Relaxed surfaces of OsB2Ir2 (I4/mmm)

Miller indices refer to the conventional cell with roughly a = 2.8 Å, c = 14.0 Å. A slab's termination, or an adsorbate's site, needn't be the most stable one. Unless it was free, the lattice is the bulk crystal's, which may come from another functional.

A (103) slab (6 B, 6 Ir and 3 Os atoms), relaxed in RPBE:
15
Lattice="2.8153 0 0 -1.4077 8.4065 0 0 0 20.4658" pbc="T T F"
B 1.408 3.241 7.247
Ir 1.408 1.081 7.592
Ir 0 4.689 7.967
Os 1.408 7.056 7.993
B 0 2.518 8.163
B 1.408 1.654 9.608
Os 1.408 5.578 10.233
Ir 0 7.992 10.183
Ir 0 3.164 10.283
B 0 1.096 10.858
B 1.407 0.232 12.303
Os 1.408 4.1 12.473
Ir 0 6.467 12.499
Ir 0 1.668 12.873
B 1.407 7.915 13.219

A (103) slab with N added as an adsorbate (12 B, 12 Ir, 1 N and 6 Os atoms), relaxed in RPBE with the first 16 atoms held:
31
Lattice="5.6307 0 0 -1.4077 8.4065 0 0 0 20.4658" pbc="T T F"
B 1.408 3.241 5.997
B 4.223 3.241 5.997
Ir 1.408 1.081 6.342
Ir 4.223 1.081 6.342
Ir 0 4.689 6.717
Ir 2.816 4.689 6.717
Os 1.408 7.056 6.743
Os 4.223 7.056 6.743
B 0 2.518 6.913
B 2.816 2.518 6.913
B 1.408 1.654 8.358
B 4.223 1.654 8.358
Ir 0 7.992 8.933
Ir 2.815 7.992 8.933
Os 1.408 5.578 8.983
Os 4.223 5.578 8.983
Ir -0.001 3.152 9.032
Ir 2.815 3.152 9.056
B 2.819 1.092 9.629
B -0.005 1.1 9.654
B 1.398 0.227 11.023
B 4.231 0.197 11.036
Ir 2.811 6.424 11.243
Ir 0.004 6.482 11.2
Os 1.481 4.098 11.284
Os 4.15 4.105 11.289
Ir -0.005 1.573 11.738
Ir 2.818 1.59 11.672
B 1.402 7.891 11.977
B 4.229 7.878 11.983
N 0 3.508 12.405

A (103) slab with N added as an adsorbate (12 B, 12 Ir, 1 N and 6 Os atoms), relaxed in RPBE with the first 16 atoms held:
31
Lattice="5.6307 0 0 -1.4077 8.4065 0 0 0 20.4658" pbc="T T F"
B 1.408 3.241 5.997
B 4.223 3.241 5.997
Ir 1.408 1.081 6.342
Ir 4.223 1.081 6.342
Ir 0 4.689 6.717
Ir 2.816 4.689 6.717
Os 1.408 7.056 6.743
Os 4.223 7.056 6.743
B 0 2.518 6.913
B 2.816 2.518 6.913
B 1.408 1.654 8.358
B 4.223 1.654 8.358
Ir 0 7.992 8.933
Ir 2.815 7.992 8.933
Os 1.408 5.578 8.983
Os 4.223 5.578 8.983
Ir 0.002 3.159 9.028
Ir 2.813 3.179 9.015
B 0.002 1.104 9.614
B 2.814 1.104 9.591
B 1.414 0.26 11.018
B 4.223 0.266 11.033
Ir 2.82 6.552 11.231
Os 1.504 4.111 11.312
Os 4.134 4.116 11.305
Ir 0 6.559 11.324
Ir 0.007 1.661 11.632
Ir 2.816 1.706 11.599
B 1.417 7.985 12.005
B 4.22 7.974 12.022
N 0.001 4.748 12.36

A (103) slab (12 B, 12 Ir and 6 Os atoms), relaxed in RPBE with the first 16 atoms held:
30
Lattice="5.6307 0 0 -1.4077 8.4065 0 0 0 20.4658" pbc="T T F"
B 1.408 3.241 5.997
B 4.223 3.241 5.997
Ir 1.408 1.081 6.342
Ir 4.223 1.081 6.342
Ir 0 4.689 6.717
Ir 2.816 4.689 6.717
Os 1.408 7.056 6.743
Os 4.223 7.056 6.743
B 0 2.518 6.913
B 2.816 2.518 6.913
B 1.408 1.654 8.358
B 4.223 1.654 8.358
Ir 0 7.992 8.933
Ir 2.815 7.992 8.933
Os 1.408 5.578 8.983
Os 4.223 5.578 8.983
Ir -0.001 3.166 9.043
Ir 2.815 3.156 9.03
B 0 1.095 9.612
B 2.814 1.091 9.614
B 1.406 0.218 11.054
B 4.224 0.226 11.05
Os 1.472 4.093 11.227
Os 4.156 4.094 11.227
Ir -0.004 6.447 11.243
Ir 2.817 6.469 11.259
Ir 2.813 1.649 11.636
Ir 0.002 1.665 11.627
B 1.408 7.904 11.975
B 4.222 7.914 11.977

A (103) slab with O added as an adsorbate (12 B, 12 Ir, 1 O and 6 Os atoms), relaxed in RPBE with the first 16 atoms held:
31
Lattice="5.6307 0 0 -1.4077 8.4065 0 0 0 20.4658" pbc="T T F"
B 1.408 3.241 5.997
B 4.223 3.241 5.997
Ir 1.408 1.081 6.342
Ir 4.223 1.081 6.342
Ir 0 4.689 6.717
Ir 2.816 4.689 6.717
Os 1.408 7.056 6.743
Os 4.223 7.056 6.743
B 0 2.518 6.913
B 2.816 2.518 6.913
B 1.408 1.654 8.358
B 4.223 1.654 8.358
Ir 0 7.992 8.933
Ir 2.815 7.992 8.933
Os 1.408 5.578 8.983
Os 4.223 5.578 8.983
Ir 0.003 3.14 9.07
Ir 2.807 3.132 9.057
B 2.854 1.055 9.64
B -0.039 1.059 9.651
B 1.399 0.328 10.921
Ir 0.013 6.406 11.093
Os 1.501 4.182 11.224
Os 4.112 4.222 11.207
Ir 2.804 6.587 11.284
Ir 2.862 1.721 11.594
Ir -0.025 1.771 11.591
B 4.232 0.162 12.14
B 1.061 8.032 12.357
B -1.071 8.067 12.367
O -0.007 7.868 13.345

A (103) slab with O added as an adsorbate (12 B, 12 Ir, 1 O and 6 Os atoms), relaxed in RPBE with the first 16 atoms held:
31
Lattice="5.6307 0 0 -1.4077 8.4065 0 0 0 20.4658" pbc="T T F"
B 1.408 3.241 5.997
B 4.223 3.241 5.997
Ir 1.408 1.081 6.342
Ir 4.223 1.081 6.342
Ir 0 4.689 6.717
Ir 2.816 4.689 6.717
Os 1.408 7.056 6.743
Os 4.223 7.056 6.743
B 0 2.518 6.913
B 2.816 2.518 6.913
B 1.408 1.654 8.358
B 4.223 1.654 8.358
Ir 0 7.992 8.933
Ir 2.815 7.992 8.933
Os 1.408 5.578 8.983
Os 4.223 5.578 8.983
Ir 2.812 3.158 9.026
Ir 0.003 3.12 9.118
B -0.001 1.042 9.633
B 2.816 1.097 9.594
B 1.376 0.264 10.995
B 4.25 0.287 10.991
Os 1.514 4.171 11.232
Os 4.119 4.17 11.235
Ir -0.009 6.487 11.247
Ir 2.836 6.528 11.266
Ir 2.808 1.693 11.592
Ir 0.007 1.783 11.595
B 1.407 7.974 11.932
B 4.22 7.826 12.4
O 0.009 0.351 13.331

A (103) slab with N added as an adsorbate (12 B, 12 Ir, 1 N and 6 Os atoms), relaxed in RPBE with the first 16 atoms held:
31
Lattice="5.6307 0 0 -1.4077 8.4065 0 0 0 20.4658" pbc="T T F"
B 1.408 3.241 5.997
B 4.223 3.241 5.997
Ir 1.408 1.081 6.342
Ir 4.223 1.081 6.342
Ir 0 4.689 6.717
Ir 2.816 4.689 6.717
Os 1.408 7.056 6.743
Os 4.223 7.056 6.743
B 0 2.518 6.913
B 2.816 2.518 6.913
B 1.408 1.654 8.358
B 4.223 1.654 8.358
Ir 0 7.992 8.933
Ir 2.815 7.992 8.933
Os 1.408 5.578 8.983
Os 4.223 5.578 8.983
Ir 2.808 3.147 9.043
Ir 0.007 3.125 9.101
B -0.038 1.055 9.63
B 2.853 1.089 9.662
B 1.422 0.28 10.965
Ir -0.014 6.463 11.224
Ir 2.836 6.579 11.216
Os 1.336 4.168 11.274
Os 4.292 4.156 11.272
Ir -0.02 1.679 11.616
Ir 2.802 1.658 11.725
B -1.306 7.933 11.966
B 1.317 7.907 11.955
B 4.223 0.198 12.185
N 2.811 3.625 12.404

A (103) slab with N added as an adsorbate (12 B, 12 Ir, 1 N and 6 Os atoms), relaxed in RPBE with the first 16 atoms held:
31
Lattice="5.6307 0 0 -1.4077 8.4065 0 0 0 20.4658" pbc="T T F"
B 1.408 3.241 5.997
B 4.223 3.241 5.997
Ir 1.408 1.081 6.342
Ir 4.223 1.081 6.342
Ir 0 4.689 6.717
Ir 2.816 4.689 6.717
Os 1.408 7.056 6.743
Os 4.223 7.056 6.743
B 0 2.518 6.913
B 2.816 2.518 6.913
B 1.408 1.654 8.358
B 4.223 1.654 8.358
Ir 0 7.992 8.933
Ir 2.815 7.992 8.933
Os 1.408 5.578 8.983
Os 4.223 5.578 8.983
Ir 0.005 3.156 9.021
Ir 2.808 3.151 9.05
B -0.036 1.084 9.597
B 2.856 1.082 9.611
B 1.404 0.369 10.958
Ir 0.02 6.599 11.227
Os 1.333 4.211 11.272
Os 4.274 4.211 11.273
Ir 2.801 6.697 11.376
Ir -0.018 1.826 11.549
Ir 2.847 1.768 11.575
B -1.318 8.047 11.949
B 1.314 8.049 11.989
B 4.235 0.341 12.214
N 2.816 4.831 12.365

A (103) slab (12 B, 12 Ir and 6 Os atoms), relaxed in RPBE with the first 16 atoms held:
30
Lattice="5.6307 0 0 -1.4077 8.4065 0 0 0 20.4658" pbc="T T F"
B 1.408 3.241 5.997
B 4.223 3.241 5.997
Ir 1.408 1.081 6.342
Ir 4.223 1.081 6.342
Ir 0 4.689 6.717
Ir 2.816 4.689 6.717
Os 1.408 7.056 6.743
Os 4.223 7.056 6.743
B 0 2.518 6.913
B 2.816 2.518 6.913
B 1.408 1.654 8.358
B 4.223 1.654 8.358
Ir 0 7.992 8.933
Ir 2.815 7.992 8.933
Os 1.408 5.578 8.983
Os 4.223 5.578 8.983
Ir 0.008 3.129 9.062
Ir 2.806 3.158 9.063
B -0.032 1.057 9.615
B 2.845 1.077 9.612
B 1.408 0.315 10.981
Os 1.348 4.165 11.209
Os 4.282 4.191 11.199
Ir -0.005 6.509 11.252
Ir 2.818 6.562 11.255
Ir -0.017 1.758 11.582
Ir 2.832 1.763 11.582
B 1.334 7.972 11.944
B -1.333 7.971 11.951
B 4.222 0.282 12.203
